Relaxed structures: I-42d AgInS2(110) on Cmce Bi2TeO6(110)

2 cells of AgInS2(110) on 2 of Bi2TeO6(110), with [1-10] along [1-10]; the film is strained by +4.3% and −4.3% in the plane and +0.5% along its normal. The learned potential PET-MAD placed the film on the substrate, for up to three pairs of terminations. DFT then relaxed up to 6 Å on each side of the interface, with the rest of the substrate held and the rest of the film rigid, and the same atoms of each slab alone.

The interface (22 Ag, 32 Bi, 22 In, 96 O, 44 S and 16 Te atoms), relaxed in r2SCAN+rVV10:
232
Lattice="0 8.6704 0 -10.7465 0 0 0 0 56" pbc="T T F"
O -6.954 2.498 6.682
O -1.58 2.498 6.682
O -8.58 4.553 7.529
O -3.207 4.553 7.529
Bi -10.7 5.441 7.493
Bi -5.327 5.441 7.493
O -9.476 7.09 7.927
O -4.102 7.09 7.927
O -6.697 7.051 8.033
O -1.323 7.051 8.033
Te -8.049 2.815 8.096
Te -2.676 2.815 8.096
Bi -5.489 0.024 8.778
Bi -0.115 0.024 8.778
O -7.912 1.089 8.843
O -2.538 1.089 8.843
O -9.851 2.756 9.049
O -4.478 2.756 9.049
O -7.067 3.693 9.471
O -1.694 3.693 9.471
Bi -8.133 6.435 9.563
Bi -2.76 6.435 9.563
O -10.464 5.318 9.715
O -5.091 5.318 9.715
Te -5.415 3.627 10.549
Te -0.042 3.627 10.549
O -9.492 8.027 10.49
O -6.76 8.032 10.527
O -4.119 8.027 10.49
O -1.387 8.032 10.527
O -5.753 1.924 11.228
O -0.38 1.924 11.228
Bi -8.034 0.974 11.352
Bi -2.661 0.974 11.352
O -9.191 3.71 11.671
O -3.818 3.71 11.671
O -6.479 4.586 11.839
O -1.106 4.586 11.839
Bi -10.719 7.266 12.228
Bi -5.346 7.266 12.228
O -8.453 6.258 12.522
O -3.08 6.258 12.522
O -9.403 0.172 13.091
O -6.717 0.208 13.079
O -4.03 0.172 13.091
O -1.343 0.208 13.079
Te -8.06 4.525 13.085
Te -2.687 4.525 13.085
O -7.667 2.793 13.649
O -2.293 2.793 13.649
Bi -5.425 1.828 13.962
Bi -0.052 1.828 13.962
O -6.717 5.36 14.223
O -1.343 5.36 14.223
O -9.403 4.52 14.497
O -4.03 4.52 14.497
Bi -8.112 8.051 14.758
Bi -2.739 8.051 14.758
O -10.353 7.087 15.071
O -4.98 7.087 15.071
O -9.403 1.001 15.641
O -6.717 1.037 15.629
O -4.03 1.001 15.641
O -1.343 1.037 15.629
Te -5.373 5.354 15.635
Te 0 5.354 15.635
O -5.766 3.622 16.198
O -0.393 3.622 16.198
Bi -8.008 2.657 16.512
Bi -2.635 2.657 16.512
O -6.717 6.189 16.773
O -1.343 6.189 16.773
O -9.403 5.349 17.046
O -4.03 5.349 17.046
Bi -10.695 0.21 17.308
Bi -5.321 0.21 17.308
O -8.453 7.916 17.621
O -3.08 7.916 17.621
O -9.403 1.83 18.19
O -4.03 1.83 18.19
O -6.717 1.866 18.178
O -1.343 1.866 18.178
Te -8.06 6.183 18.184
Te -2.687 6.183 18.184
O -7.667 4.451 18.748
O -2.293 4.451 18.748
Bi -5.425 3.486 19.061
Bi -0.052 3.486 19.061
O -6.717 7.018 19.323
O -1.343 7.018 19.323
O -9.403 6.178 19.596
O -4.03 6.178 19.596
Bi -8.112 1.039 19.857
Bi -2.739 1.039 19.857
O -10.353 0.074 20.171
O -4.98 0.074 20.171
O -9.403 2.659 20.74
O -6.717 2.695 20.728
O -4.03 2.659 20.74
O -1.343 2.695 20.728
Te -5.373 7.012 20.734
Te 0 7.012 20.734
O -5.766 5.28 21.297
O -0.393 5.28 21.297
Bi -7.996 4.29 21.613
Bi -2.653 4.307 21.588
O -9.261 6.959 22.027
O -3.827 6.971 21.973
O -1.172 7.865 22.046
O -6.568 7.819 22.062
Bi -10.704 1.881 22.429
Bi -5.332 1.861 22.398
O -8.438 0.922 22.582
O -3.061 0.927 22.608
O -1.354 3.56 23.25
O -9.4 3.511 23.341
O -6.759 3.465 23.3
O -4.062 3.487 23.262
Te -8.124 7.89 23.285
Te -2.706 7.88 23.254
O -2.294 6.151 23.911
O -7.789 6.191 24.007
Bi -0.048 5.119 24.164
Bi -5.476 5.09 24.265
O -4.33 7.813 24.363
O -9.728 7.983 24.411
O -6.995 0.164 24.601
O -1.705 0.06 24.672
Bi -2.817 2.721 24.923
Bi -8.144 2.721 24.997
O -10.554 1.845 25.127
O -4.992 1.704 25.211
Te -5.382 8.634 25.746
Te -0.024 0.111 25.847
O -6.853 4.364 25.803
O -1.348 4.368 25.777
O -4.024 4.336 25.86
O -9.447 4.229 26.086
O -5.976 6.877 26.136
Bi -2.638 6.07 26.353
O -0.44 7.015 26.367
Bi -8.02 6.008 26.562
O -9.268 0.279 26.986
O -4.046 8.297 27.071
In -0.182 3.409 27.366
S -1.543 1.255 27.562
Ag -5.268 3.465 27.752
S -6.423 1.006 27.968
S -1.508 5.23 28.614
S -6.566 5.495 28.734
In -5.251 7.558 28.711
Ag -0.959 7.768 28.94
In -8.689 0.715 29.038
S -9.586 2.946 29.48
S -9.456 7.261 30.031
Ag -2.419 1.214 30.061
S -4.135 3.05 30.153
Ag -8.321 4.799 30.531
In -2.932 5.126 30.625
S -3.701 7.505 30.567
S -7.157 0.991 31.763
Ag -10.446 3.06 31.882
In -0.002 7.392 32.148
In -5.599 2.809 32.205
S -1.174 0.889 32.267
S -6.587 5.141 32.305
S -1.144 5.173 32.301
Ag -5.766 7.722 32.387
Ag -8.114 0.823 34.239
In -2.727 0.815 34.229
S -4.021 2.93 34.183
In -8.1 5.15 34.229
Ag -2.741 5.158 34.239
S -9.394 7.265 34.183
S -9.406 3.043 34.267
S -4.033 7.378 34.267
S -1.347 0.877 36.278
Ag -5.431 2.993 36.307
In -0.039 2.983 36.317
S -6.721 5.212 36.278
In -5.412 7.319 36.317
Ag -0.058 7.329 36.307
S -6.707 0.763 36.365
S -1.334 5.098 36.365
In -8.1 0.815 38.405
Ag -2.741 0.823 38.416
S -9.394 2.93 38.36
S -4.033 3.043 38.443
Ag -8.114 5.158 38.416
In -2.727 5.15 38.405
S -4.021 7.265 38.36
S -9.406 7.378 38.443
S -1.334 0.763 40.541
S -6.721 0.877 40.455
In -5.412 2.983 40.494
Ag -0.058 2.993 40.484
S -6.707 5.098 40.541
S -1.347 5.212 40.455
Ag -5.431 7.329 40.484
In -0.039 7.319 40.494
S -4.021 2.93 42.536
S -9.394 7.265 42.536
Ag -8.114 0.823 42.592
In -2.727 0.815 42.582
S -9.406 3.043 42.62
In -8.1 5.15 42.582
Ag -2.741 5.158 42.592
S -4.033 7.378 42.62
Ag -5.474 2.966 44.641
Ag -0.101 7.302 44.641
S -6.741 0.738 44.727
S -1.356 0.885 44.658
In -0.029 2.992 44.671
S -1.367 5.073 44.727
S -6.729 5.22 44.658
In -5.402 7.327 44.671
S -9.317 2.954 46.67
S -3.944 7.289 46.67
In -8.156 0.751 46.775
S -4.02 2.949 46.781
In -2.783 5.086 46.775
S -9.394 7.285 46.781
Ag -2.455 0.796 46.994
Ag -7.828 5.132 46.994
Ag -0.486 2.778 48.311
Ag -5.859 7.113 48.311
In -5.9 3.101 48.356
In -0.527 7.436 48.356
S -6.769 0.857 48.796
S -1.396 5.192 48.796
S -1.447 0.732 49.3
S -6.82 5.067 49.3

The strained slab of I-42d AgInS2(110) alone (22 Ag, 22 In and 44 S atoms), relaxed in r2SCAN+rVV10:
88
Lattice="0 8.6704 0 -10.7465 0 0 0 0 35.84" pbc="T T F"
S -1.456 0.941 7.031
S -6.83 5.277 7.031
S -6.778 0.839 7.527
S -1.405 5.173 7.527
In -0.543 2.921 7.962
Ag -5.855 3.25 8.016
In -5.917 7.258 7.962
Ag -0.483 7.581 8.015
Ag -2.482 0.847 9.322
Ag -7.855 5.184 9.322
S -9.415 3.058 9.544
S -4.042 7.391 9.545
In -8.171 0.917 9.556
In -2.798 5.251 9.556
S -3.96 3.047 9.659
S -9.334 7.384 9.658
S -6.761 0.929 11.609
S -1.387 5.264 11.609
S -1.377 0.775 11.667
In -5.42 3.007 11.659
Ag -0.125 3.028 11.675
S -6.75 5.111 11.667
In -0.046 7.342 11.659
Ag -5.499 7.363 11.676
In -2.743 0.845 13.747
S -4.037 2.96 13.701
In -8.117 5.18 13.747
S -9.411 7.295 13.701
Ag -8.13 0.852 13.757
S -9.423 3.072 13.785
Ag -2.757 5.188 13.757
S -4.05 7.407 13.785
S -1.364 0.906 15.796
Ag -5.448 3.023 15.825
In -0.055 3.013 15.835
S -6.737 5.242 15.796
In -5.428 7.348 15.835
Ag -0.074 7.358 15.825
S -6.723 0.792 15.883
S -1.35 5.128 15.883
In -8.117 0.845 17.923
Ag -2.757 0.852 17.934
S -9.411 2.96 17.878
Ag -8.13 5.188 17.934
In -2.743 5.18 17.923
S -4.037 7.295 17.878
S -4.05 3.072 17.961
S -9.423 7.407 17.961
S -6.737 0.906 19.973
In -5.428 3.013 20.012
Ag -0.074 3.023 20.002
S -1.364 5.242 19.973
In -0.055 7.348 20.012
Ag -5.448 7.358 20.002
S -1.35 0.792 20.059
S -6.723 5.128 20.059
In -2.743 0.845 22.1
Ag -8.13 0.852 22.11
S -4.037 2.96 22.054
S -9.423 3.072 22.138
In -8.117 5.18 22.1
Ag -2.757 5.188 22.11
S -9.411 7.295 22.054
S -4.05 7.407 22.138
S -6.757 0.767 24.245
S -1.372 0.914 24.176
Ag -5.49 2.996 24.159
In -0.045 3.022 24.189
S -1.384 5.102 24.245
S -6.745 5.249 24.176
Ag -0.117 7.331 24.159
In -5.418 7.357 24.189
S -9.333 2.983 26.188
S -3.96 7.318 26.188
In -8.173 0.78 26.294
S -4.037 2.979 26.299
In -2.8 5.115 26.294
S -9.41 7.314 26.299
Ag -2.471 0.826 26.512
Ag -7.844 5.161 26.512
Ag -0.502 2.807 27.829
Ag -5.875 7.143 27.829
In -5.917 3.13 27.875
In -0.543 7.466 27.875
S -6.785 0.886 28.314
S -1.412 5.222 28.314
S -1.463 0.762 28.818
S -6.836 5.097 28.818

The interface (22 Ag, 32 Bi, 22 In, 96 O, 44 S and 16 Te atoms), relaxed in r2SCAN+rVV10:
232
Lattice="0 8.6704 0 -10.7465 0 0 0 0 57.6" pbc="T T F"
Bi -7.833 0.173 7.202
Bi -2.459 0.173 7.202
O -9.176 2.094 7.46
O -3.802 2.094 7.46
O -8.341 4.865 7.902
O -2.967 4.865 7.902
O -6.927 1.694 8.531
O -1.554 1.694 8.531
O -6.503 7.696 8.464
O -1.129 7.696 8.464
O -9.089 7.855 8.515
O -3.716 7.855 8.515
Te -8.125 3.209 8.619
Te -2.752 3.209 8.619
Bi -10.613 0.385 9.681
Bi -5.24 0.385 9.681
O -6.626 4.002 9.698
O -1.252 4.002 9.698
Bi -7.888 6.626 9.919
Bi -2.515 6.626 9.919
O -9.235 2.92 10.127
O -3.862 2.92 10.127
O -10.175 5.553 10.827
O -4.801 5.553 10.827
O -6.658 8.128 11.148
O -1.284 8.128 11.148
Te -10.736 3.819 11.219
Te -5.363 3.819 11.219
O -9.297 8.027 11.242
O -3.923 8.027 11.242
O -5.807 2.044 11.643
O -0.434 2.044 11.643
Bi -7.975 0.984 12.24
Bi -2.602 0.984 12.24
O -6.74 4.577 12.36
O -1.367 4.577 12.36
O -9.449 3.638 12.712
O -4.076 3.638 12.712
Bi -10.566 7.133 12.807
Bi -5.193 7.133 12.807
O -8.453 6.258 13.254
O -3.08 6.258 13.254
O -9.403 0.172 13.823
O -6.717 0.208 13.812
O -4.03 0.172 13.823
O -1.343 0.208 13.812
Te -8.06 4.525 13.818
Te -2.687 4.525 13.818
O -7.667 2.793 14.381
O -2.293 2.793 14.381
Bi -5.425 1.828 14.694
Bi -0.052 1.828 14.694
O -6.717 5.36 14.956
O -1.343 5.36 14.956
O -9.403 4.52 15.229
O -4.03 4.52 15.229
Bi -8.112 8.051 15.49
Bi -2.739 8.051 15.49
O -10.353 7.087 15.804
O -4.98 7.087 15.804
O -9.403 1.001 16.373
O -6.717 1.037 16.361
O -4.03 1.001 16.373
O -1.343 1.037 16.361
Te -5.373 5.354 16.367
Te 0 5.354 16.367
O -5.766 3.622 16.931
O -0.393 3.622 16.931
Bi -8.008 2.657 17.244
Bi -2.635 2.657 17.244
O -6.717 6.189 17.505
O -1.343 6.189 17.505
O -9.403 5.349 17.779
O -4.03 5.349 17.779
Bi -10.695 0.21 18.04
Bi -5.321 0.21 18.04
O -8.453 7.916 18.354
O -3.08 7.916 18.354
O -9.403 1.83 18.923
O -4.03 1.83 18.923
O -6.717 1.866 18.911
O -1.343 1.866 18.911
Te -8.06 6.183 18.917
Te -2.687 6.183 18.917
O -7.667 4.451 19.48
O -2.293 4.451 19.48
Bi -5.425 3.486 19.794
Bi -0.052 3.486 19.794
O -6.717 7.018 20.055
O -1.343 7.018 20.055
O -9.403 6.178 20.328
O -4.03 6.178 20.328
Bi -8.112 1.039 20.59
Bi -2.739 1.039 20.59
O -10.353 0.074 20.903
O -4.98 0.074 20.903
O -9.403 2.659 21.472
O -6.717 2.695 21.461
O -4.03 2.659 21.472
O -1.343 2.695 21.461
Te -5.373 7.012 21.466
Te 0 7.012 21.466
O -5.766 5.28 22.03
O -0.393 5.28 22.03
Bi -7.981 4.304 22.405
Bi -2.614 4.335 22.365
O -6.801 7.838 22.56
O -1.406 7.867 22.558
O -9.461 7.04 22.965
O -4.127 7.096 22.969
Bi -10.709 1.878 23.099
Bi -5.306 1.86 23.09
O -8.468 0.895 23.608
O -3.085 0.897 23.589
O -4.007 3.432 24.033
O -6.674 3.475 24.012
O -1.354 3.479 23.959
Te -8.033 7.808 24.049
O -9.379 3.42 24.051
Te -2.654 7.816 24.069
O -2.3 6.014 24.416
O -7.617 6.06 24.62
Bi -0.198 5.173 25.027
O -6.58 0.002 25.124
O -1.167 0.009 25.104
Bi -5.29 5.071 25.076
Bi -8.079 2.636 25.592
Bi -2.718 2.6 25.631
O -9.206 7.698 25.643
O -3.876 7.719 25.647
O -4.783 1.573 26.28
O -10.118 1.524 26.369
O -1.324 4.119 26.518
O -4.094 4.082 26.647
O -9.398 4.269 26.642
O -6.749 4.253 26.57
Te -5.401 8.459 26.65
Te -0.046 8.382 26.712
O -0.765 6.667 26.774
O -6.011 6.704 26.947
In -8.031 5.925 26.968
Ag -2.641 5.602 27.826
O -6.42 0.647 27.943
O -1.193 0.68 27.858
Bi -10.727 3.048 27.958
Bi -5.42 2.973 28.066
S -9.295 7.369 28.585
S -3.727 7.532 28.836
S -8.443 2.748 29.344
S -3.06 2.947 29.37
In -2.283 0.668 29.661
Ag -7.868 0.274 29.75
S -6.331 5.076 30.496
In -4.953 6.982 31.008
S -0.504 4.816 31.081
Ag -9.921 7.014 31.123
S -5.887 0.616 31.259
S -0.492 0.586 31.326
In -9.9 2.753 31.332
Ag -4.883 3.275 31.438
Ag -6.978 4.834 32.936
S -3.384 6.892 32.98
In -1.901 4.888 33.12
In -7.342 0.534 33.233
S -3.23 2.763 33.246
Ag -2.163 0.41 33.313
S -8.487 2.72 33.314
S -8.527 7.041 33.268
S -5.925 0.601 35.232
S -0.552 4.936 35.232
S -0.564 0.489 35.316
Ag -10.018 2.708 35.288
In -4.631 2.716 35.278
S -5.937 4.824 35.316
Ag -4.645 7.044 35.288
In -10.004 7.051 35.278
S -3.251 2.655 37.327
S -8.625 6.99 37.327
Ag -7.335 0.538 37.356
In -1.943 0.548 37.366
S -8.611 2.769 37.414
In -7.316 4.883 37.366
Ag -1.962 4.873 37.356
S -3.237 7.104 37.414
S -0.552 0.601 39.408
S -5.925 4.936 39.408
S -5.937 0.489 39.492
In -10.004 2.716 39.454
Ag -4.645 2.708 39.465
S -0.564 4.824 39.492
Ag -10.018 7.044 39.465
In -4.631 7.051 39.454
In -7.316 0.548 41.543
Ag -1.962 0.538 41.532
S -8.625 2.655 41.504
Ag -7.335 4.873 41.532
In -1.943 4.883 41.543
S -3.251 6.99 41.504
S -3.237 2.769 41.59
S -8.611 7.104 41.59
S -5.925 0.601 43.585
Ag -10.018 2.708 43.641
In -4.631 2.716 43.631
S -0.552 4.936 43.585
Ag -4.645 7.044 43.641
In -10.004 7.051 43.631
S -0.564 0.489 43.669
S -5.937 4.824 43.669
In -1.933 0.539 45.72
Ag -7.378 0.565 45.69
S -3.26 2.647 45.707
In -7.306 4.875 45.72
Ag -2.004 4.9 45.69
S -8.633 6.982 45.707
S -8.644 2.794 45.776
S -3.271 7.129 45.776
S -0.474 0.578 47.718
S -5.848 4.913 47.718
S -5.924 0.582 47.83
In -10.06 2.781 47.824
S -0.551 4.917 47.83
In -4.687 7.116 47.824
Ag -4.359 2.735 48.043
Ag -9.732 7.07 48.043
In -7.804 0.431 49.405
Ag -2.39 0.754 49.36
In -2.431 4.766 49.405
Ag -7.763 5.089 49.36
S -8.673 2.674 49.845
S -3.3 7.01 49.845
S -3.351 2.799 50.349
S -8.724 7.135 50.349

The interface (22 Ag, 32 Bi, 22 In, 96 O, 44 S and 16 Te atoms), relaxed in r2SCAN+rVV10:
232
Lattice="0 8.6704 0 -10.7465 0 0 0 0 56" pbc="T T F"
O -8.677 2.258 6.576
O -3.304 2.258 6.576
Bi -10.545 5.498 7.572
Bi -5.172 5.498 7.572
O -8.37 4.639 7.92
O -2.996 4.639 7.92
O -9.336 7.132 8.053
O -6.55 7.064 8.145
O -3.963 7.132 8.053
O -1.177 7.064 8.145
Te -8.064 2.768 8.194
Te -2.691 2.768 8.194
O -6.291 3.376 8.813
O -0.917 3.376 8.813
Bi -5.382 0.052 8.907
Bi -0.009 0.052 8.907
O -7.642 1.069 8.902
O -2.269 1.069 8.902
O -9.21 2.81 9.748
O -3.836 2.81 9.748
Bi -8.02 6.433 9.663
Bi -2.647 6.433 9.663
O -10.43 5.338 9.859
O -5.057 5.338 9.859
Te -5.383 3.627 10.621
Te -0.01 3.627 10.621
O -9.419 8.023 10.611
O -6.667 8.047 10.632
O -4.045 8.023 10.611
O -1.294 8.047 10.632
O -5.787 1.91 11.205
O -0.414 1.91 11.205
Bi -7.985 0.972 11.431
Bi -2.612 0.972 11.431
O -6.907 4.432 11.54
O -1.534 4.432 11.54
O -9.61 3.815 12.149
O -4.237 3.815 12.149
Bi -10.676 7.273 12.327
Bi -5.303 7.273 12.327
O -8.453 6.258 12.619
O -3.08 6.258 12.619
O -9.403 0.172 13.189
O -6.717 0.208 13.177
O -4.03 0.172 13.189
O -1.343 0.208 13.177
Te -8.06 4.525 13.183
Te -2.687 4.525 13.183
O -7.667 2.793 13.746
O -2.293 2.793 13.746
Bi -5.425 1.828 14.06
Bi -0.052 1.828 14.06
O -6.717 5.36 14.321
O -1.343 5.36 14.321
O -9.403 4.52 14.594
O -4.03 4.52 14.594
Bi -8.112 8.051 14.855
Bi -2.739 8.051 14.855
O -10.353 7.087 15.169
O -4.98 7.087 15.169
O -9.403 1.001 15.738
O -6.717 1.037 15.726
O -4.03 1.001 15.738
O -1.343 1.037 15.726
Te -5.373 5.354 15.732
Te 0 5.354 15.732
O -5.766 3.622 16.296
O -0.393 3.622 16.296
Bi -8.008 2.657 16.609
Bi -2.635 2.657 16.609
O -6.717 6.189 16.871
O -1.343 6.189 16.871
O -9.403 5.349 17.144
O -4.03 5.349 17.144
Bi -10.695 0.21 17.405
Bi -5.321 0.21 17.405
O -8.453 7.916 17.719
O -3.08 7.916 17.719
O -9.403 1.83 18.288
O -4.03 1.83 18.288
O -6.717 1.866 18.276
O -1.343 1.866 18.276
Te -8.06 6.183 18.282
Te -2.687 6.183 18.282
O -7.667 4.451 18.845
O -2.293 4.451 18.845
Bi -5.425 3.486 19.159
Bi -0.052 3.486 19.159
O -6.717 7.018 19.42
O -1.343 7.018 19.42
O -9.403 6.178 19.693
O -4.03 6.178 19.693
Bi -8.112 1.039 19.955
Bi -2.739 1.039 19.955
O -10.353 0.074 20.268
O -4.98 0.074 20.268
O -9.403 2.659 20.837
O -6.717 2.695 20.826
O -4.03 2.659 20.837
O -1.343 2.695 20.826
Te -5.373 7.012 20.832
Te 0 7.012 20.832
O -5.766 5.28 21.395
O -0.393 5.28 21.395
Bi -8.006 4.282 21.691
Bi -2.632 4.317 21.666
O -6.842 7.812 21.886
O -1.456 7.782 21.923
O -9.492 7.059 22.354
O -4.167 7.115 22.373
Bi -5.28 1.847 22.537
Bi -10.704 1.864 22.486
O -8.473 0.958 22.814
O -3.004 0.945 22.895
O -9.461 3.491 23.309
O -4.003 3.504 23.301
O -6.722 3.515 23.41
O -1.359 3.528 23.364
Te -8.057 7.901 23.391
Te -2.68 7.855 23.45
O -2.407 6.077 23.984
O -7.643 6.169 24.015
Bi -5.334 5.049 24.228
Bi -0.05 5.129 24.284
O -6.576 0.07 24.366
O -1.125 8.497 24.469
Bi -8.181 2.694 25.017
Bi -2.631 2.673 25.006
O -3.861 7.949 25.026
O -9.194 7.985 24.987
O -4.813 1.813 25.053
O -10.414 1.802 25.419
O -9.277 4.439 25.714
O -3.958 4.278 25.781
Te -5.413 0.255 25.919
O -1.312 4.35 25.985
Te -0.024 0.061 26.063
O -6.629 4.331 26.105
Bi -7.965 6.037 26.407
O -5.858 7.199 26.512
Bi -2.72 5.862 26.583
O -0.25 6.865 26.56
O -6.668 1.425 26.796
O -1.487 0.642 27.109
In -5.568 3.153 27.588
Ag -0.044 3.165 27.582
S -9.21 0.201 28.031
S -4.376 0.714 28.222
S -3.926 4.726 28.65
S -9.09 4.756 28.634
In -10.371 6.803 28.687
Ag -5.091 6.903 28.825
In -2.105 0.557 29.202
S -1.013 2.634 29.94
S -1.597 6.958 30.036
S -6.452 2.853 30.065
Ag -7.922 0.909 30.272
S -6.875 7.175 30.511
In -7.695 4.847 30.696
Ag -2.844 3.984 30.829
S -3.591 0.509 31.921
Ag -0.073 7.118 32.102
In -10.709 2.702 32.218
S -9.427 0.594 32.3
Ag -5.098 2.422 32.322
In -5.131 7.352 32.311
S -9.507 4.872 32.354
S -4.248 4.998 32.522
In -7.971 0.605 34.332
Ag -2.584 0.597 34.342
S -1.304 2.825 34.286
Ag -7.958 4.932 34.342
In -2.598 4.94 34.332
S -6.677 7.16 34.286
S -6.665 2.713 34.37
S -1.292 7.048 34.37
S -9.351 0.543 36.382
Ag -10.64 2.762 36.41
In -5.286 2.772 36.42
S -3.978 4.879 36.382
In -10.659 7.107 36.42
Ag -5.267 7.097 36.41
S -3.991 0.657 36.468
S -9.365 4.993 36.468
Ag -7.958 0.597 38.519
In -2.598 0.605 38.508
S -1.292 2.713 38.547
S -6.677 2.825 38.463
In -7.971 4.94 38.508
Ag -2.584 4.932 38.519
S -6.665 7.048 38.547
S -1.304 7.16 38.463
S -3.978 0.543 40.558
S -9.365 0.657 40.645
In -10.659 2.772 40.597
Ag -5.267 2.762 40.587
S -9.351 4.879 40.558
S -3.991 4.993 40.645
Ag -10.64 7.097 40.587
In -5.286 7.107 40.597
S -1.304 2.825 42.639
S -6.677 7.16 42.639
In -7.971 0.605 42.685
Ag -2.584 0.597 42.696
S -6.665 2.713 42.723
Ag -7.958 4.932 42.696
In -2.598 4.94 42.685
S -1.292 7.048 42.723
Ag -10.598 2.789 44.744
Ag -5.224 7.124 44.744
S -9.342 0.536 44.761
S -3.958 0.682 44.83
In -5.296 2.763 44.775
S -3.969 4.871 44.761
S -9.331 5.018 44.83
In -10.67 7.099 44.775
S -6.755 2.802 46.773
S -1.381 7.137 46.773
In -2.542 0.67 46.879
S -1.305 2.806 46.884
In -7.915 5.005 46.879
S -6.678 7.141 46.884
Ag -8.244 0.624 47.097
Ag -2.87 4.959 47.097
Ag -4.839 2.978 48.414
Ag -10.212 7.313 48.414
In -10.171 2.655 48.46
In -4.798 6.99 48.46
S -3.929 0.563 48.899
S -9.302 4.898 48.899
S -9.252 0.688 49.403
S -3.879 5.023 49.403
